Relaxed point defects in ZnP2 (P41212)

Each is one defect in a periodic cell, named by the atoms that it adds and removes. Nearby atoms may have rearranged, and its site needn't be the most stable one. Unless it was free, the lattice is the bulk crystal's, which may come from another functional.

Si in place of one P atom (P63SiZn32, charge +1), relaxed in r2SCAN:
96
Lattice="10.1183 0 0 0 10.1183 0 0 0 18.4328" pbc="T T T"
Zn 0.765 3.222 0.947
Zn 5.926 3.311 0.881
Zn 5.853 8.223 0.917
Zn 0.777 8.289 0.953
P 9.192 1.534 1.082
P 4.122 6.576 1.097
P 9.209 6.586 1.091
Si 4.219 1.621 1.186
P 7.633 2.436 2.285
P 4.992 4.956 2.312
P 10.065 4.965 2.323
P 2.568 7.499 2.31
P 7.628 7.468 2.281
P 4.944 9.95 2.27
P 10.04 10.023 2.325
P 2.497 2.438 2.353
P 3.397 4.07 3.52
P 8.497 4.061 3.516
P 8.477 9.097 3.502
P 3.408 9.109 3.565
Zn 1.705 0.671 3.707
Zn 6.801 0.682 3.668
Zn 6.792 5.737 3.678
Zn 1.719 5.764 3.687
Zn 4.324 3.291 5.538
Zn 9.405 3.293 5.546
Zn 9.395 8.364 5.549
Zn 4.338 8.342 5.57
P 0.96 1.593 5.72
P 6.009 1.586 5.692
P 0.965 6.667 5.709
P 6.027 6.657 5.699
P 0.059 0.029 6.912
P 5.123 0.024 6.903
P 2.594 2.46 6.933
P 7.647 2.457 6.913
P 0.068 5.093 6.898
P 5.121 5.085 6.892
P 2.592 7.518 6.941
P 7.654 7.518 6.926
P 3.51 0.905 8.137
P 8.557 0.908 8.133
P 3.514 5.956 8.137
P 8.562 5.953 8.127
Zn 1.823 4.26 8.276
Zn 6.867 4.251 8.267
Zn 1.82 9.325 8.278
Zn 6.877 9.323 8.275
Zn 4.269 1.826 10.162
Zn 9.327 1.828 10.16
Zn 4.27 6.884 10.164
Zn 9.326 6.88 10.162
P 0.909 3.518 10.307
P 5.97 3.514 10.308
P 0.909 8.576 10.304
P 5.972 8.574 10.307
P 0.041 0.081 11.535
P 5.099 0.079 11.534
P 2.472 2.609 11.506
P 7.536 2.61 11.507
P 0.042 5.139 11.539
P 5.104 5.135 11.537
P 2.473 7.667 11.503
P 7.535 7.664 11.508
P 1.612 0.979 12.731
P 6.669 0.981 12.726
P 1.612 6.042 12.731
P 6.671 6.037 12.733
Zn 3.306 4.354 12.883
Zn 8.37 4.355 12.89
Zn 3.307 9.412 12.885
Zn 8.368 9.414 12.889
Zn 5.773 1.756 14.748
Zn 0.704 1.742 14.751
Zn 0.719 6.817 14.755
Zn 5.771 6.808 14.752
P 9.15 3.449 14.91
P 4.087 3.461 14.918
P 4.082 8.504 14.909
P 9.145 8.514 14.92
P 2.46 2.611 16.142
P 7.519 2.59 16.135
P 4.981 5.035 16.111
P 10.057 5.018 16.108
P 7.525 7.636 16.136
P 5.026 10.056 16.089
P 10.043 10.081 16.119
P 2.46 7.648 16.156
P 6.636 4.186 17.304
P 6.615 9.19 17.347
Zn 3.259 0.786 17.38
P 1.539 4.148 17.358
P 1.548 9.206 17.362
Zn 8.288 0.784 17.484
Zn 3.229 5.845 17.491
Zn 8.323 5.86 17.482

Si in place of one P atom (P127SiZn64, charge -1), relaxed in r2SCAN:
192
Lattice="10.1183 10.1183 0 -10.1183 10.1183 0 0 0 18.4328" pbc="T T T"
Zn 0.78 8.294 0.944
Zn 5.839 8.283 0.942
Zn -4.31 13.328 0.904
Zn 0.77 13.348 0.942
Zn 5.845 13.352 0.944
Zn 0.795 18.419 0.931
Zn 0.815 3.225 0.97
Zn -4.284 8.301 0.961
Si -5.973 11.65 1.045
P -0.907 1.542 1.089
P -5.976 6.597 1.092
P -0.909 6.6 1.094
P 4.148 6.589 1.101
P -0.927 11.66 1.097
P 4.147 11.658 1.094
P -0.907 16.718 1.089
P -0.04 4.986 2.322
P -2.472 7.51 2.28
P 2.578 7.512 2.281
P -5.101 10.012 2.342
P -0.044 10.038 2.323
P 5.02 10.038 2.327
P -7.552 12.578 2.323
P -2.493 12.579 2.281
P 2.576 12.566 2.284
P 7.643 12.566 2.283
P -5.099 15.09 2.33
P -0.043 15.097 2.329
P 5.014 15.096 2.325
P -2.476 17.619 2.284
P 2.579 17.622 2.292
P -0.035 20.16 2.324
P -1.608 4.075 3.513
P 3.429 4.095 3.529
P -6.668 9.108 3.539
P -1.607 9.131 3.517
P 3.445 9.132 3.513
P 8.514 9.127 3.509
P -1.61 14.187 3.52
P 3.444 14.189 3.516
Zn -3.304 5.773 3.671
Zn 1.756 5.777 3.678
Zn -8.345 10.822 3.675
Zn -3.326 10.809 3.657
Zn 1.747 10.824 3.673
Zn 6.823 10.823 3.674
Zn -3.313 15.877 3.672
Zn 1.751 15.888 3.674
Zn -0.694 3.304 5.535
Zn -0.706 8.371 5.541
Zn 4.357 8.363 5.536
Zn -5.765 13.438 5.532
Zn -0.706 13.433 5.542
Zn 4.357 13.426 5.539
Zn -0.698 18.492 5.54
Zn -5.77 8.359 5.55
P 0.993 1.605 5.706
P -4.067 6.674 5.708
P 0.988 6.681 5.706
P 6.056 6.673 5.706
P -4.066 11.735 5.697
P 0.99 11.734 5.704
P 6.054 11.732 5.702
P 0.999 16.794 5.711
P -2.44 2.482 6.931
P -4.973 5.101 6.896
P 0.087 5.105 6.892
P -2.444 7.541 6.937
P 2.616 7.542 6.934
P -10.035 10.165 6.904
P -4.975 10.166 6.891
P 0.084 10.165 6.896
P 5.143 10.163 6.89
P -7.502 12.599 6.933
P -2.445 12.601 6.934
P 2.617 12.597 6.932
P -4.971 15.226 6.899
P 0.087 15.224 6.897
P -2.439 17.661 6.934
P -7.499 7.536 6.951
P -1.536 5.97 8.126
P 3.521 5.973 8.127
P -6.597 11.031 8.127
P -1.539 11.033 8.128
P 3.522 11.03 8.126
P 8.575 11.031 8.13
P -1.536 16.091 8.127
P 3.521 16.079 8.134
Zn -3.23 4.273 8.277
Zn 1.829 4.273 8.276
Zn -8.29 9.338 8.281
Zn -3.236 9.339 8.276
Zn 1.826 9.335 8.278
Zn 6.885 9.335 8.277
Zn -3.23 14.396 8.277
Zn 1.826 14.388 8.278
Zn -0.785 1.826 10.157
Zn -5.842 6.883 10.159
Zn -0.784 6.883 10.157
Zn 4.272 6.884 10.158
Zn -5.844 11.944 10.157
Zn -0.788 11.941 10.16
Zn 4.274 11.944 10.158
Zn -0.785 17.002 10.156
P 0.913 3.52 10.31
P -4.148 8.58 10.309
P 0.911 8.579 10.311
P 5.966 8.579 10.307
P -4.146 13.639 10.307
P 0.91 13.632 10.308
P 5.971 13.637 10.31
P 0.908 18.696 10.306
P 0.041 0.081 11.54
P -2.579 2.615 11.503
P 2.48 2.615 11.504
P -5.013 5.141 11.545
P 0.045 5.141 11.545
P 5.103 5.141 11.542
P -7.642 7.672 11.496
P -2.579 7.674 11.501
P 2.479 7.673 11.505
P 7.535 7.672 11.496
P -5.015 10.202 11.545
P 0.042 10.199 11.547
P 5.102 10.2 11.544
P -2.582 12.733 11.504
P 2.478 12.731 11.505
P 0.042 15.255 11.537
P -3.442 6.048 12.731
P 1.613 6.049 12.737
P -8.51 11.107 12.73
P -3.45 11.112 12.739
P 1.611 11.107 12.736
P 6.672 11.109 12.733
P -3.447 16.168 12.733
P 1.609 16.166 12.725
Zn -1.753 4.355 12.896
Zn 3.31 4.353 12.901
Zn -6.816 9.41 12.89
Zn -1.758 9.414 12.899
Zn 3.306 9.412 12.897
Zn 8.36 9.41 12.886
Zn -1.752 14.471 12.897
Zn 3.305 14.473 12.897
Zn 0.684 16.916 14.746
Zn 0.682 1.748 14.75
Zn -4.358 6.793 14.758
Zn 0.695 6.799 14.769
Zn 5.749 6.796 14.762
Zn -4.368 11.855 14.774
Zn 0.694 11.857 14.765
Zn 5.761 11.864 14.763
P -1.004 3.446 14.92
P -6.051 8.475 14.896
P -0.999 8.498 14.923
P 4.061 8.498 14.921
P -6.054 13.558 14.921
P -0.996 13.554 14.921
P 4.064 13.557 14.922
P -1.009 18.613 14.903
P 2.427 2.561 16.125
P -0.086 5.005 16.118
P 4.971 5.01 16.115
P 7.494 7.633 16.142
P -5.176 10.055 16.09
P -0.098 10.069 16.118
P 4.972 10.067 16.111
P 10.022 10.06 16.089
P -0.081 15.125 16.102
P 4.971 15.125 16.114
P 2.431 17.737 16.121
P -2.629 7.637 16.152
P 2.438 7.632 16.155
P -2.625 12.705 16.157
P 2.438 12.69 16.15
P 7.498 12.693 16.153
P -3.523 4.145 17.344
P 1.535 4.121 17.34
P -8.592 9.19 17.307
P -3.553 9.201 17.338
P 1.531 9.203 17.344
P 6.597 9.201 17.341
P -3.505 14.29 17.343
P 1.535 14.26 17.342
Zn -1.828 5.847 17.496
Zn 3.223 5.821 17.504
Zn -6.914 10.881 17.495
Zn -1.86 10.898 17.502
Zn 3.228 10.895 17.496
Zn 8.297 10.896 17.494
Zn -1.818 15.967 17.486
Zn 3.224 15.965 17.493

Si in place of one P atom (P127SiZn64, atomic moments summing to 0.5 μB), relaxed in r2SCAN:
192
Lattice="10.1183 10.1183 0 -10.1183 10.1183 0 0 0 18.4328" pbc="T T T"
Zn -4.272 8.261 0.943
Zn 0.778 8.293 0.936
Zn 5.843 8.293 0.941
Zn 5.843 13.35 0.943
Zn -4.238 13.399 0.887
Zn 0.784 13.354 0.94
Zn 0.797 18.421 0.945
Zn 0.782 3.23 0.957
P -0.918 1.538 1.093
P -5.978 6.588 1.101
P -0.912 6.597 1.092
P 4.144 6.6 1.092
Si -5.941 11.68 1.12
P -0.915 11.663 1.089
P 4.147 11.657 1.09
P -0.903 16.723 1.09
P -0.048 4.983 2.325
P -2.477 7.494 2.284
P 2.575 7.51 2.28
P -5.127 9.978 2.325
P -0.048 10.037 2.322
P 5.014 10.038 2.325
P -7.594 12.565 2.337
P -2.489 12.563 2.279
P 2.578 12.56 2.282
P 7.636 12.562 2.287
P -5.115 15.09 2.316
P -0.045 15.096 2.324
P 5.012 15.089 2.33
P -2.48 17.619 2.28
P 2.576 17.616 2.299
P -0.049 20.155 2.326
P -1.615 4.07 3.515
P 3.415 4.08 3.518
P -1.611 9.118 3.508
P 3.443 9.13 3.512
P 8.502 9.125 3.512
P -1.618 14.188 3.509
P 3.443 14.18 3.517
P -6.689 9.102 3.558
Zn -3.312 5.761 3.681
Zn 1.743 5.78 3.676
Zn -8.381 10.803 3.696
Zn -3.317 10.796 3.663
Zn 1.747 10.823 3.675
Zn 6.81 10.821 3.678
Zn -3.321 15.88 3.666
Zn 1.749 15.874 3.681
Zn -0.705 3.307 5.541
Zn -0.71 8.373 5.545
Zn 4.352 8.369 5.538
Zn -5.777 13.43 5.532
Zn -0.707 13.427 5.536
Zn 4.355 13.425 5.542
Zn -0.704 18.489 5.541
Zn -5.768 8.353 5.567
P 0.982 1.607 5.715
P -4.07 6.671 5.71
P 0.987 6.681 5.704
P 6.048 6.674 5.697
P -4.08 11.727 5.689
P 0.99 11.733 5.701
P 6.051 11.733 5.705
P 0.993 16.792 5.707
P -2.444 2.482 6.934
P -4.977 5.1 6.898
P 0.084 5.106 6.89
P -7.507 7.533 6.95
P -2.446 7.54 6.936
P 2.614 7.544 6.932
P -10.042 10.161 6.905
P -4.978 10.163 6.895
P 0.082 10.166 6.893
P 5.141 10.163 6.892
P -7.508 12.599 6.933
P -2.451 12.596 6.919
P 2.615 12.598 6.931
P -4.979 15.223 6.888
P 0.081 15.221 6.892
P -2.445 17.657 6.929
P -1.537 5.972 8.126
P 3.522 5.975 8.123
P -6.599 11.033 8.127
P -1.541 11.036 8.121
P 3.521 11.032 8.126
P 8.573 11.031 8.132
P -1.542 16.087 8.122
P 3.519 16.08 8.135
Zn -3.231 4.275 8.279
Zn 1.827 4.279 8.276
Zn -8.292 9.339 8.279
Zn -3.233 9.34 8.277
Zn 1.826 9.339 8.276
Zn 6.883 9.334 8.276
Zn -3.238 14.39 8.27
Zn 1.824 14.388 8.277
Zn -0.782 1.829 10.157
Zn -5.836 6.886 10.158
Zn -0.78 6.887 10.156
Zn 4.279 6.89 10.154
Zn -5.839 11.947 10.156
Zn -0.78 11.946 10.155
Zn 4.28 11.946 10.157
Zn -0.781 17.005 10.157
P 0.915 3.523 10.309
P -4.142 8.582 10.31
P 0.915 8.581 10.308
P 5.974 8.583 10.309
P -4.143 13.64 10.305
P 0.914 13.639 10.31
P 5.976 13.64 10.311
P 0.914 18.701 10.308
P 0.049 0.087 11.542
P -2.575 2.617 11.504
P 2.485 2.618 11.501
P -5.009 5.144 11.545
P 0.049 5.145 11.542
P 5.111 5.147 11.534
P -7.634 7.678 11.498
P -2.574 7.676 11.502
P 2.484 7.677 11.5
P 7.544 7.678 11.501
P -5.009 10.205 11.541
P 0.047 10.203 11.541
P 5.107 10.203 11.543
P -2.573 12.739 11.498
P 2.484 12.735 11.501
P 0.051 15.264 11.541
P -3.438 6.051 12.732
P 1.619 6.052 12.73
P -8.499 11.111 12.731
P -3.439 11.115 12.728
P 1.617 11.111 12.73
P 6.677 11.111 12.732
P -3.441 16.172 12.73
P 1.62 16.173 12.73
Zn -1.746 4.357 12.893
Zn 3.316 4.363 12.882
Zn -6.803 9.415 12.89
Zn -1.747 9.416 12.894
Zn 3.31 9.417 12.892
Zn 8.374 9.42 12.892
Zn -1.744 14.478 12.89
Zn 3.312 14.475 12.894
Zn 0.699 1.759 14.751
Zn -4.345 6.799 14.76
Zn 0.709 6.81 14.757
Zn 5.765 6.828 14.75
Zn -4.347 11.884 14.751
Zn 0.711 11.869 14.757
Zn 5.766 11.871 14.757
Zn 0.711 16.938 14.755
P -0.992 3.449 14.921
P -6.039 8.495 14.91
P -0.988 8.503 14.92
P 4.067 8.512 14.92
P -6.039 13.581 14.911
P -0.98 13.567 14.913
P 4.072 13.563 14.92
P -0.983 18.632 14.919
P 2.444 2.602 16.125
P -0.076 5.015 16.112
P 4.981 5.035 16.102
P 2.444 7.642 16.148
P 7.509 7.647 16.143
P -5.115 10.065 16.081
P -0.083 10.076 16.107
P 4.979 10.077 16.111
P 10.042 10.082 16.112
P -2.608 12.709 16.144
P 2.448 12.697 16.149
P 7.504 12.697 16.149
P -0.068 15.137 16.101
P 4.98 15.13 16.113
P -2.611 7.636 16.152
P 2.454 17.758 16.152
P -3.517 4.145 17.346
P -8.565 9.215 17.342
P -3.518 9.203 17.345
P 1.538 9.209 17.341
P 6.6 9.208 17.342
P -3.494 14.303 17.312
P 1.543 14.265 17.341
P 1.541 4.145 17.35
Zn -6.854 10.924 17.417
Zn -1.822 5.84 17.494
Zn 3.234 5.846 17.494
Zn -1.828 10.907 17.491
Zn 3.234 10.902 17.493
Zn 8.293 10.905 17.495
Zn -1.8 15.979 17.485
Zn 3.236 15.961 17.496
